Relaxed structures: P63/mmc MoSe2(0001) on P-3m1 BaMg2As2(0001)

7 cells of MoSe2(0001) on 4 of BaMg2As2(0001), with [1-540] along [11-20]; the film is strained by +2.0% and +2.0% in the plane and −0.7% along its normal. The learned potential PET-MAD placed the film on the substrate, for up to three pairs of terminations. DFT then relaxed up to 6 Å on each side of the interface, with the rest of the substrate held and the rest of the film rigid, and the same atoms of each slab alone.

The interface (24 As, 12 Ba, 24 Mg, 28 Mo and 56 Se atoms), relaxed in r2SCAN+rVV10:
144
Lattice="8.9361 0 0 -4.468 7.7389 0 0 0 60.48" pbc="T T F"
Mg 2.23 1.292 6.902
Mg 6.698 1.292 6.902
Mg -0.004 5.161 6.902
Mg 4.464 5.161 6.902
As -0.003 2.58 7.478
As 4.465 2.58 7.478
As -2.237 6.449 7.478
As 2.231 6.449 7.478
Ba 0.002 0.005 9.675
Ba 4.47 0.005 9.675
Ba -2.232 3.874 9.675
Ba 2.236 3.874 9.675
As 2.234 1.29 11.782
As 6.702 1.29 11.782
As 0 5.159 11.782
As 4.468 5.159 11.782
Mg 0 2.58 12.58
Mg 4.468 2.58 12.58
Mg -2.234 6.449 12.58
Mg 2.234 6.449 12.58
Mg 2.234 1.29 14.477
Mg 6.702 1.29 14.477
Mg 0 5.159 14.477
Mg 4.468 5.159 14.477
As 0 2.58 15.275
As 4.468 2.58 15.275
As -2.234 6.449 15.275
As 2.234 6.449 15.275
Ba 0 0 17.393
Ba 4.468 0 17.393
Ba -2.234 3.869 17.393
Ba 2.234 3.869 17.393
As 2.234 1.29 19.51
As 6.702 1.29 19.51
As 0 5.159 19.51
As 4.468 5.159 19.51
Mg 0 2.58 20.309
Mg 4.468 2.58 20.309
Mg -2.234 6.449 20.309
Mg 2.234 6.449 20.309
Mg 2.234 1.29 22.206
Mg 6.702 1.29 22.206
Mg 0 5.159 22.206
Mg 4.468 5.159 22.206
As 0 2.58 23.004
As 4.468 2.58 23.004
As -2.234 6.449 23.004
As 2.234 6.449 23.004
Ba -2.227 3.866 25.133
Ba 2.235 3.876 25.133
Ba -4.467 7.738 25.129
Ba -0.004 7.735 25.133
As 2.228 1.306 27.278
As 6.689 1.281 27.288
As -0.001 5.16 27.32
As 4.485 5.155 27.288
Mg -0.023 2.55 27.974
Mg 4.462 2.581 27.958
Mg 2.272 6.444 27.97
Mg -2.244 6.485 27.976
Se 5.194 0.705 30.775
Se -0.518 1.841 30.771
Se 2.66 2.941 30.773
Se 5.86 4.023 30.773
Se 0.105 5.136 30.806
Se 3.263 6.249 30.771
Se -2.441 7.319 30.771
Mo 7.115 0.359 32.406
Mo 1.394 1.451 32.402
Mo 4.571 2.556 32.417
Mo -1.166 3.673 32.432
Mo 2.006 4.772 32.434
Mo 5.197 5.862 32.404
Mo -0.533 6.965 32.434
Se -0.523 1.816 34.04
Se 3.291 6.255 34.043
Se -2.461 7.339 34.04
Se 5.212 0.717 34.054
Se 2.658 2.919 34.052
Se 5.842 4.033 34.052
Se 0.104 5.135 34.082
Se 7.127 0.349 37.274
Se 1.382 1.454 37.274
Se 4.573 2.56 37.274
Se -1.171 3.665 37.274
Se 2.02 4.771 37.274
Se 5.212 5.877 37.274
Se -0.533 6.982 37.274
Mo 5.211 0.717 38.913
Mo -0.533 1.823 38.913
Mo 2.658 2.928 38.913
Mo 5.849 4.034 38.913
Mo 0.105 5.139 38.913
Mo 3.296 6.245 38.913
Mo -2.448 7.351 38.913
Se 7.126 0.349 40.551
Se 1.382 1.454 40.551
Se 4.573 2.56 40.551
Se -1.171 3.665 40.551
Se 2.02 4.771 40.551
Se 5.212 5.877 40.551
Se -0.533 6.982 40.551
Se 5.223 0.719 43.786
Se -0.521 1.825 43.786
Se 2.67 2.93 43.786
Se 5.862 4.036 43.786
Se 0.117 5.142 43.786
Se 3.309 6.247 43.786
Se -2.436 7.353 43.786
Mo 7.139 0.351 45.423
Mo 1.394 1.456 45.423
Mo 4.586 2.562 45.423
Mo -1.159 3.667 45.423
Mo 2.033 4.773 45.423
Mo 5.224 5.879 45.423
Mo -0.521 6.984 45.423
Se 5.224 0.718 47.063
Se -0.52 1.824 47.063
Se 2.671 2.929 47.063
Se 5.862 4.035 47.063
Se 0.118 5.14 47.063
Se 3.309 6.246 47.063
Se -2.435 7.351 47.063
Se 7.139 0.349 50.313
Se 1.394 1.455 50.313
Se 4.586 2.56 50.313
Se -1.159 3.666 50.313
Se 2.033 4.771 50.313
Se 5.224 5.877 50.313
Se -0.52 6.982 50.313
Mo 5.225 0.719 51.941
Mo -0.52 1.825 51.941
Mo 2.672 2.93 51.941
Mo 5.863 4.036 51.941
Mo 0.119 5.141 51.941
Mo 3.31 6.247 51.941
Mo -2.435 7.352 51.941
Se 7.141 0.351 53.574
Se 1.397 1.456 53.574
Se 4.588 2.562 53.574
Se -1.157 3.667 53.574
Se 2.035 4.773 53.574
Se 5.226 5.878 53.574
Se -0.518 6.984 53.574

The strained slab of P63/mmc MoSe2(0001) alone (28 Mo and 56 Se atoms), relaxed in r2SCAN+rVV10:
84
Lattice="8.9361 0 0 -4.468 7.7389 0 0 0 35.84" pbc="T T F"
Se 5.223 0.71 6.524
Se -0.521 1.815 6.524
Se 2.67 2.921 6.524
Se 5.862 4.026 6.524
Se 0.117 5.132 6.524
Se 3.308 6.237 6.524
Se -2.436 7.343 6.524
Mo 7.137 0.341 8.156
Mo 1.393 1.447 8.156
Mo 4.584 2.552 8.156
Mo -1.161 3.658 8.156
Mo 2.031 4.764 8.156
Mo 5.222 5.869 8.156
Mo -0.522 6.975 8.156
Se 5.223 0.709 9.791
Se -0.521 1.815 9.791
Se 2.67 2.92 9.791
Se 5.862 4.026 9.791
Se 0.117 5.131 9.791
Se 3.309 6.237 9.791
Se -2.436 7.343 9.791
Se 7.145 0.333 13.023
Se 1.401 1.438 13.023
Se 4.592 2.544 13.023
Se -1.152 3.649 13.023
Se 2.039 4.755 13.023
Se 5.23 5.86 13.023
Se -0.514 6.966 13.023
Mo 5.23 0.701 14.661
Mo -0.514 1.807 14.661
Mo 2.677 2.912 14.661
Mo 5.868 4.018 14.661
Mo 0.124 5.123 14.661
Mo 3.315 6.229 14.661
Mo -2.429 7.335 14.661
Se 7.145 0.333 16.3
Se 1.401 1.438 16.3
Se 4.592 2.544 16.3
Se -1.153 3.649 16.3
Se 2.039 4.755 16.3
Se 5.23 5.86 16.3
Se -0.514 6.966 16.3
Se 5.242 0.703 19.534
Se -0.502 1.809 19.534
Se 2.689 2.914 19.534
Se 5.881 4.02 19.534
Se 0.136 5.125 19.534
Se 3.327 6.231 19.534
Se -2.417 7.337 19.534
Mo 7.158 0.335 21.172
Mo 1.413 1.44 21.172
Mo 4.605 2.546 21.172
Mo -1.14 3.651 21.172
Mo 2.051 4.757 21.172
Mo 5.243 5.862 21.172
Mo -0.502 6.968 21.172
Se 5.243 0.702 22.811
Se -0.502 1.808 22.811
Se 2.69 2.913 22.811
Se 5.881 4.019 22.811
Se 0.137 5.124 22.811
Se 3.328 6.23 22.811
Se -2.417 7.335 22.811
Se 7.158 0.333 26.061
Se 1.413 1.439 26.061
Se 4.605 2.544 26.061
Se -1.14 3.65 26.061
Se 2.052 4.755 26.061
Se 5.243 5.861 26.061
Se -0.501 6.966 26.061
Mo 5.244 0.703 27.689
Mo -0.501 1.808 27.689
Mo 2.69 2.914 27.689
Mo 5.882 4.019 27.689
Mo 0.137 5.125 27.689
Mo 3.329 6.231 27.689
Mo -2.416 7.336 27.689
Se 7.16 0.335 29.322
Se 1.416 1.44 29.322
Se 4.607 2.546 29.322
Se -1.138 3.651 29.322
Se 2.054 4.757 29.322
Se 5.245 5.862 29.322
Se -0.499 6.968 29.322
